Relaxed surfaces of MgMnTe2 (P-3m1)

Miller indices refer to the conventional cell with roughly a = 4.2 Å, c = 6.7 Å. A slab's termination, or an adsorbate's site, needn't be the most stable one. Unless it was free, the lattice is the bulk crystal's, which may come from another functional.

A (01-11) slab (8 Mg, 8 Mn and 16 Te atoms), relaxed in r2SCAN+rVV10:
32
Lattice="7.9162 0 0 2.187 8.0464 0 0 0 27.0266" pbc="T T F"
Te 1.16 4.014 8.119
Te 2.241 8.012 8.294
Te 4.212 1.152 8.857
Mg 6.783 2.508 8.942
Te 5.219 4.965 8.855
Mg 7.723 6.503 8.91
Mn 4.532 7.438 9.457
Mn 1.746 2.145 10.052
Mn 2.491 5.347 10.084
Te 7.219 2.413 11.738
Te 8.28 6.393 11.726
Mg 4.629 0.971 11.768
Mg 5.654 4.952 11.761
Te 3.15 3.496 12.151
Te 4.321 7.527 12.164
Mn 7.565 0.135 13.447
Mn 8.584 4.193 13.573
Te 5.086 0.831 14.873
Te 6.1 4.85 14.853
Te 1.015 1.914 15.283
Mg 3.607 3.355 15.252
Te 2.144 5.979 15.295
Mg 4.768 7.423 15.259
Mn 7.93 7.024 16.936
Mn 6.487 2.18 16.974
Mn 5.88 4.935 17.557
Mg 1.451 1.816 18.077
Mg 2.7 5.867 18.111
Te 4.019 3.172 18.167
Te 5.202 7.407 18.168
Te 8.174 4.359 18.719
Te 7.074 0.308 18.903

A (11-24) slab (8 Mg, 8 Mn and 16 Te atoms), relaxed in r2SCAN+rVV10:
32
Lattice="7.2316 0 0 -0.0113 10.6939 0 0 0 23.5345" pbc="T T F"
Te 2.572 0.017 7.022
Te 4.562 5.311 7.022
Mn 3.739 2.66 7.526
Mg 3.435 8.039 7.494
Te 6.155 1.72 8.374
Mn 6.74 4.526 8.531
Te 1.048 6.942 8.457
Mg 0.291 9.829 8.559
Mg 3.639 0.515 9.709
Mn 3.61 5.829 9.687
Te 2.338 3.26 9.795
Te 4.923 8.602 9.804
Mg 7.205 2.234 11.09
Mn 0.053 7.574 11.107
Te 5.986 4.923 11.153
Te 1.223 10.212 11.216
Te 2.403 6.487 12.317
Te 4.883 1.082 12.379
Mg 3.664 3.771 12.443
Mn 3.574 9.125 12.426
Te 1.299 2.745 13.738
Te 5.935 8.097 13.728
Mn 0.027 0.175 13.846
Mg -0.002 5.49 13.824
Mn 4.129 1.479 15.002
Mg 3.336 6.87 14.974
Te 2.578 9.756 15.076
Te 4.714 4.285 15.158
Mn 7.131 3.345 16.007
Mg 0.192 8.66 16.039
Te 6.307 0.693 16.511
Te 1.065 5.988 16.511

A (11-20) slab (10 Mg, 10 Mn and 20 Te atoms), relaxed in r2SCAN+rVV10:
40
Lattice="6.7405 0 0 0.0121 7.2316 0 0 0 32.9997" pbc="T T F"
Te 5 2.125 6.833
Te 1.753 5.107 6.833
Mg 0 0 7.607
Mn 3.37 0 7.642
Mn 3.376 3.616 8.745
Mg 0.006 3.616 8.823
Te 1.724 1.349 9.373
Te 5.028 5.883 9.373
Te 5.027 2.373 11.199
Te 1.725 4.859 11.199
Mg 0 0 11.493
Mn 3.37 0 11.537
Mg 0.006 3.616 13.241
Mn 3.376 3.616 13.203
Te 1.723 1.226 13.471
Te 5.03 6.005 13.471
Te 5.023 2.405 15.391
Te 1.73 4.826 15.391
Mg 0 0 15.574
Mn 3.37 0 15.6
Mg 0.006 3.616 17.426
Mn 3.376 3.616 17.4
Te 1.724 1.211 17.608
Te 5.029 6.021 17.608
Te 5.024 2.389 19.529
Te 1.729 4.842 19.529
Mg 0 0 19.759
Mn 3.37 0 19.796
Mg 0.006 3.616 21.507
Mn 3.376 3.616 21.463
Te 1.719 1.243 21.8
Te 5.034 5.989 21.8
Te 5.022 2.267 23.627
Te 1.731 4.964 23.627
Mg 0 0 24.174
Mn 3.37 0 24.256
Mg 0.006 3.616 25.393
Mn 3.376 3.616 25.358
Te 1.747 1.491 26.167
Te 5.006 5.74 26.167

A (21-34) slab (10 Mg, 10 Mn and 20 Te atoms), relaxed in r2SCAN+rVV10:
40
Lattice="9.8942 0 0 -4.6003 9.6538 0 0 0 25.2177" pbc="T T F"
Te 4.479 8.747 6.878
Mg 7.252 0.735 8.106
Te 1.744 5.182 8.149
Te 5.174 2.571 8.365
Mn 3.635 6.949 8.576
Mn 2.334 2.527 9.069
Te -0.556 2.36 9.229
Mg 0.047 7.151 9.273
Te -1.898 9.196 9.377
Mn 5.252 9.284 9.559
Mg 6.987 3.927 10.092
Te 2.155 8.684 10.391
Te 5.275 6.125 10.602
Mg 4.676 1.148 10.848
Mn 2.356 5.699 10.959
Te -0.673 5.66 11.498
Te 2.568 3.022 11.8
Mg -2.663 7.775 11.943
Mn -0.356 2.844 12.003
Te 9.81 0.081 12.636
Te 6.639 2.561 12.584
Mn 2.311 9.45 13.212
Mg 4.614 4.519 13.276
Te -0.614 9.27 13.417
Te 2.623 6.634 13.716
Mn -0.401 6.592 14.254
Mg 1.88 1.493 14.367
Te 6.57 6.171 14.614
Te -0.201 3.612 14.825
Mg 4.861 8.37 15.127
Mn 6.595 3.01 15.653
Te 3.851 3.097 15.841
Mg 1.909 5.142 15.944
Te 7.109 0.279 15.988
Mn 4.217 0.103 16.147
Mn -1.684 5.345 16.638
Te 1.38 0.071 16.854
Mg -0.699 1.907 17.11
Te 0.21 7.109 17.07
Te 7.364 3.547 18.335

A (21-30) slab (8 Mg, 8 Mn and 16 Te atoms), relaxed in r2SCAN+rVV10:
32
Lattice="6.7405 0 0 0.0121 11.01 0 0 0 24.7733" pbc="T T F"
Te 1.737 9.161 7.06
Te 4.966 4.987 7.824
Mg 6.746 7.161 8.093
Mn 3.362 7.222 8.161
Te 1.718 2.225 8.269
Mg 0.199 10.946 8.999
Mn 3.125 10.916 9.036
Te 5.043 8.841 9.578
Mn 3.316 3.8 10.037
Mg 6.696 3.862 10.059
Te 1.72 6.221 10.134
Te 5.01 1.562 10.558
Te 1.728 10.132 11.321
Mn 3.421 7.765 11.903
Mg 6.735 7.764 11.934
Te 5.03 5.49 12.241
Te 1.73 3.201 12.533
Mg 0.024 0.927 12.839
Mn 3.339 0.925 12.87
Te 5.044 9.569 13.453
Te 1.75 7.128 14.215
Te 5.04 2.469 14.64
Mg 0.067 4.825 14.713
Mn 3.445 4.892 14.735
Te 1.729 10.859 15.196
Mn 3.648 8.785 15.738
Mg 6.574 8.754 15.774
Te 5.043 6.464 16.503
Mn 3.398 1.468 16.613
Mg 0.014 1.529 16.681
Te 1.794 3.703 16.95
Te 5.035 10.539 17.713

A (20-21) slab (12 Mg, 12 Mn and 24 Te atoms), relaxed in r2SCAN+rVV10:
48
Lattice="8.3383 0 0 2.0469 13.9564 0 0 0 24.7525" pbc="T T F"
Te 4.114 8.848 7.269
Te 8.319 8.849 7.276
Mg 8.338 0.054 7.972
Mn 6.195 10.528 8.129
Mn 2.025 10.603 8.3
Te 8.192 12.591 8.622
Te 4.192 12.563 8.701
Te 4.127 2.458 8.851
Te 8.314 2.557 8.934
Mg 2.038 7.678 8.943
Mg 6.223 7.678 8.93
Mn 6.032 4.116 9.997
Mn 2.215 4.101 10.052
Mg 6.108 1.025 10.427
Te 8.295 6.032 10.357
Te 4.13 6.181 10.431
Mg 2.174 1.015 10.455
Te 6.207 9.826 10.889
Te 2.028 9.768 10.957
Mn 8.313 11.733 11.414
Mn 4.059 11.742 11.555
Te 2.003 13.65 12.112
Te 6.207 13.585 12.16
Mg 8.247 8.312 12.308
Mg 4.169 8.438 12.445
Te 2.075 3.099 12.641
Te 6.209 3.165 12.592
Mn 8.357 5.009 13.194
Mn 4.103 5.018 13.336
Te 2.05 6.982 13.796
Te 6.209 6.924 13.864
Mg 4.262 1.768 14.325
Mg 8.195 1.779 14.297
Te 8.286 10.569 14.321
Te 4.121 10.718 14.395
Mn 1.862 12.65 14.701
Mn 6.384 12.635 14.756
Te 2.056 0.236 15.818
Mg 2.04 9.073 15.809
Mg 6.193 9.072 15.823
Te 6.242 0.336 15.902
Te 4.225 4.159 16.13
Te 8.224 4.188 16.05
Mn 2.053 6.148 16.453
Mn 6.221 6.224 16.624
Mg 2.031 2.741 16.777
Te 4.097 7.902 17.477
Te 8.302 7.905 17.484

A (10-10) slab (4 Mg, 4 Mn and 8 Te atoms), relaxed in r2SCAN+rVV10:
16
Lattice="4.1511 0 0 0 6.7405 0 0 0 27.5756" pbc="T T F"
Te 2.076 4.984 7.129
Mg 0 6.553 8.428
Mn 0 3.573 8.502
Te 2.076 1.704 9.441
Te 0 5.024 10.897
Mn 2.076 3.31 11.912
Mg 2.076 0.047 11.977
Te 0 1.737 13.17
Te 2.076 5.021 14.405
Mg 0 6.71 15.598
Mn 0 3.449 15.664
Te 2.076 1.733 16.678
Te 0 5.054 18.134
Mg 2.076 0.205 19.147
Mn 2.076 3.185 19.072
Te 0 1.774 20.446

A (10-11) slab (8 Mg, 8 Mn and 16 Te atoms), relaxed in r2SCAN+rVV10:
32
Lattice="7.9162 0 0 -2.1664 8.052 0 0 0 27.0178" pbc="T T F"
Mg 5.498 7.939 7.98
Te 4.199 3.234 8.294
Te 2.94 7.262 8.325
Mn 1.92 4.637 8.913
Te -0.596 6.216 8.942
Te 0.3 2.33 8.961
Mn 2.785 0.906 9.052
Mg 4.677 5.425 10.183
Mg 5.632 1.638 10.267
Te 2.082 4.853 11.677
Te 3.173 0.866 11.765
Mn -0.438 6.388 11.835
Mn 0.628 2.298 11.96
Te 5 7.819 12.117
Te 6.127 3.823 12.211
Mg 3.553 3.154 13.529
Mg 2.491 7.088 13.491
Te -0.084 6.42 14.809
Te 1.043 2.424 14.904
Mn 5.415 7.944 15.06
Mn 6.482 3.854 15.185
Te 5.036 1.325 15.255
Te 3.961 5.389 15.343
Mg 2.579 0.552 16.753
Mg 1.366 4.819 16.837
Mn 5.424 1.283 17.969
Te 6.639 4.028 18.078
Mn 4.123 5.606 18.107
Te 5.744 7.912 18.06
Te 3.105 2.981 18.696
Te 1.845 7.008 18.728
Mg 0.547 2.305 19.034
